Relaxed surfaces of Li2EuSiTe4 (I-42m)

Miller indices refer to the conventional cell with roughly a = 7.4 Å, c = 8.4 Å. A slab's termination, or an adsorbate's site, needn't be the most stable one. Unless it was free, the lattice is the bulk crystal's, which may come from another functional.

A (100) slab (4 Eu, 8 Li, 4 Si and 16 Te atoms), relaxed in r2SCAN:
32
Lattice="7.4756 0 0 0 8.4872 0 0 0 29.6093" pbc="T T F"
Te 1.143 2.497 7.595
Te 6.332 5.99 7.595
Si 0 4.244 8.968
Li 3.242 2.653 9.332
Li 4.234 5.834 9.332
Eu 0 0 9.457
Te 5.822 2.965 10.472
Te 1.653 5.522 10.472
Te 2.215 1.4 11.542
Te 5.26 7.088 11.542
Li 7.339 2.21 12.862
Li 0.136 6.277 12.862
Si 3.738 0 12.978
Eu 3.738 4.244 12.973
Te 5.169 1.451 14.44
Te 2.306 7.036 14.44
Te 1.432 2.793 15.17
Te 6.044 5.694 15.17
Eu 0 0 16.637
Si 0 4.244 16.633
Li 3.602 2.034 16.747
Li 3.874 6.453 16.747
Te 5.954 2.843 18.068
Te 1.522 5.644 18.068
Te 2.086 1.279 19.137
Te 5.39 7.208 19.137
Eu 3.738 4.244 20.153
Li 6.981 1.589 20.278
Li 0.494 6.898 20.278
Si 3.738 0 20.641
Te 4.882 1.745 22.015
Te 2.594 6.742 22.015

A (101) slab (4 Eu, 8 Li, 4 Si and 16 Te atoms), relaxed in r2SCAN:
32
Lattice="7.4756 0 0 0 11.3101 0 0 0 26.6796" pbc="T T F"
Te 1.207 2.952 8.244
Te 5.303 8.873 8.267
Eu 7.475 11.308 8.506
Li 7.32 7.175 9.21
Li 3.259 2.156 10.004
Si 0.049 3.184 10.449
Te 6.021 5.172 10.421
Si 3.885 8.802 10.354
Te 2.299 6.86 10.494
Te 2.399 10.854 10.551
Te 5.924 1.25 10.915
Li 3.809 5.003 12.05
Li 0.048 10.452 12.107
Te 1.671 3.208 12.408
Te 5.298 8.84 12.454
Eu 0.114 6.429 13.117
Eu 3.852 0.654 13.557
Te 1.56 9.554 14.22
Te 5.409 3.875 14.264
Li 0.071 2.08 14.622
Li 3.785 7.939 14.565
Te 2.185 5.833 15.758
Te 6.137 7.54 16.123
Te 6.037 0.223 16.18
Si 3.786 3.9 16.223
Te 2.282 1.912 16.252
Si 0.147 9.591 16.32
Li 6.996 4.926 16.668
Li 3.581 11.22 17.464
Eu 3.736 7.086 18.166
Te 4.944 4.132 18.429
Te 1.565 9.521 18.407

A (211) slab (8 Eu, 16 Li, 8 Si and 32 Te atoms), relaxed in r2SCAN with the first 26 atoms held:
64
Lattice="11.3101 0 0 -1.4278 13.482 0 0 0 27.2146" pbc="T T F"
Eu 0 4.145 11.618
Eu -0.714 10.886 11.618
Te 5.221 1.132 11.862
Te 4.507 7.873 11.862
Te 1.148 0.862 12.042
Te 0.434 7.603 12.042
Li 7.247 2.978 12.396
Te 8.222 5.595 12.416
Li 6.533 9.719 12.396
Te 7.508 12.336 12.416
Si 3.184 1.811 13.173
Si 2.471 8.552 13.173
Te 3.088 4.323 13.263
Te 2.374 11.064 13.263
Li 10.432 0.644 13.951
Li 9.718 7.385 13.951
Eu 5.655 6.218 14.729
Eu 4.941 12.959 14.729
Te 10.876 3.205 14.972
Te 10.162 9.946 14.972
Te 6.803 2.934 15.152
Te 6.089 9.675 15.152
Te 3.281 0.926 15.527
Li 1.592 5.051 15.506
Te 2.567 7.667 15.527
Li 0.878 11.792 15.506
Li 10.925 3.226 8.296
Li 10.211 9.967 8.296
Te 5.99 5.697 8.807
Te 10.196 5.812 8.762
Te 5.276 12.438 8.807
Te 9.482 12.553 8.762
Eu 5.524 2.383 8.936
Te 2.367 3.463 8.915
Eu 4.81 9.124 8.936
Te 1.653 10.204 8.915
Li 1.542 0.943 9.415
Li 0.828 7.684 9.415
Te 8.776 2.259 9.973
Si 8.1 6.456 10.011
Te 8.062 9 9.973
Si 7.386 13.197 10.011
Li 3.815 5.243 10.668
Li 3.101 11.984 10.668
Te 8.761 6.321 16.336
Te 8.047 13.062 16.336
Si 8.86 3.792 16.367
Si 8.146 10.533 16.367
Li 4.773 2.76 17.198
Li 4.059 9.501 17.197
Eu 0.655 1.553 17.664
Eu -0.059 8.294 17.664
Te 5.161 5.475 18.062
Te 4.447 12.216 18.062
Li 7.905 0.576 18.32
Li 7.191 7.317 18.32
Te 0.953 5.063 18.44
Te 0.239 11.804 18.44
Te 9.085 2.987 18.716
Si 2.982 6.355 18.737
Te 8.371 9.728 18.716
Si 2.268 13.096 18.737
Te 3.427 1.842 19.592
Te 2.713 8.583 19.592
